Relaxed crystal structures

Ag5Au5Zn2 (C2/m), relaxed in r2SCAN:
{"group": "C2/m", "cell": {"a": 12.436, "b": 4.192, "c": 8.78, "beta": 117.87}, "sites": [["Ag", "2a", 0, 0, 0], ["Ag", "4i", 0.0874, 0, 0.7578], ["Ag", "4i", 0.1685, 0, 0.4983], ["Au", "2d", 0, 0.5, 0.5], ["Au", "4i", 0.251, 0, 0.227], ["Au", "4i", 0.4195, 0, 0.7565], ["Zn", "4i", 0.3383, 0, 0.9961]]}

Ag6ZnGa (P4/mmm), relaxed in r2SCAN:
{"group": "P4/mmm", "cell": {"a": 4.07, "c": 8.105}, "sites": [["Ga", "1a", 0, 0, 0], ["Zn", "1b", 0, 0, 0.5], ["Ag", "1c", 0.5, 0.5, 0], ["Ag", "1d", 0.5, 0.5, 0.5], ["Ag", "4i", 0, 0.5, 0.252]]}

NdAg6Zn6 (Immm), relaxed in r2SCAN:
{"group": "Immm", "cell": {"a": 5.106, "b": 9.243, "c": 9.308}, "sites": [["Nd", "2a", 0, 0, 0], ["Ag", "4g", 0, 0.3511, 0], ["Ag", "4h", 0, 0.2949, 0.5], ["Ag", "4i", 0, 0, 0.3483], ["Zn", "4j", 0.5, 0, 0.2268], ["Zn", "8k", 0.25, 0.25, 0.25]]}

MgAg7Zn4 (P-1), relaxed in r2SCAN:
{"group": "P-1", "cell": {"a": 5.092, "b": 5.551, "c": 7.393, "alpha": 77.27, "beta": 73.36, "gamma": 88.94}, "sites": [["Mg", "1a", 0, 0, 0], ["Ag", "1c", 0, 0.5, 0], ["Ag", "2i", 0.1738, 0.9138, 0.3458], ["Ag", "2i", 0.3193, 0.3305, 0.6566], ["Ag", "2i", 0.4939, 0.7495, 1.0012], ["Zn", "2i", 0.1644, 0.4208, 0.3251], ["Zn", "2i", 0.3478, 0.8246, 0.6686]]}

MgAg7Zn4 (Cmmm), relaxed in r2SCAN:
{"group": "Cmmm", "cell": {"a": 4.561, "b": 13.663, "c": 6.243}, "sites": [["Mg", "2a", 0, 0, 0], ["Ag", "2d", 0, 0, 0.5], ["Ag", "4l", 0, 0.5, 0.2448], ["Ag", "8n", 0, 0.177, 0.2518], ["Zn", "4i", 0, 0.3384, 0], ["Zn", "4j", 0, 0.3424, 0.5]]}

MgAg6Zn6 (Immm), relaxed in r2SCAN:
{"group": "Immm", "cell": {"a": 5.128, "b": 8.951, "c": 9.162}, "sites": [["Mg", "2a", 0, 0, 0], ["Ag", "4g", 0, 0.3419, 0], ["Ag", "4h", 0, 0.3191, 0.5], ["Ag", "4i", 0, 0, 0.3483], ["Zn", "4j", 0.5, 0, 0.235], ["Zn", "8k", 0.25, 0.25, 0.25]]}

MgAg6Zn6 (R-3), relaxed in r2SCAN:
{"group": "R-3", "cell": {"a": 15.859, "c": 2.85}, "sites": [["Mg", "3a", 0, 0, 0], ["Ag", "18f", 0.191, 0.0682, 0.6917], ["Zn", "18f", 0.3113, 0.2366, 0.155]]}
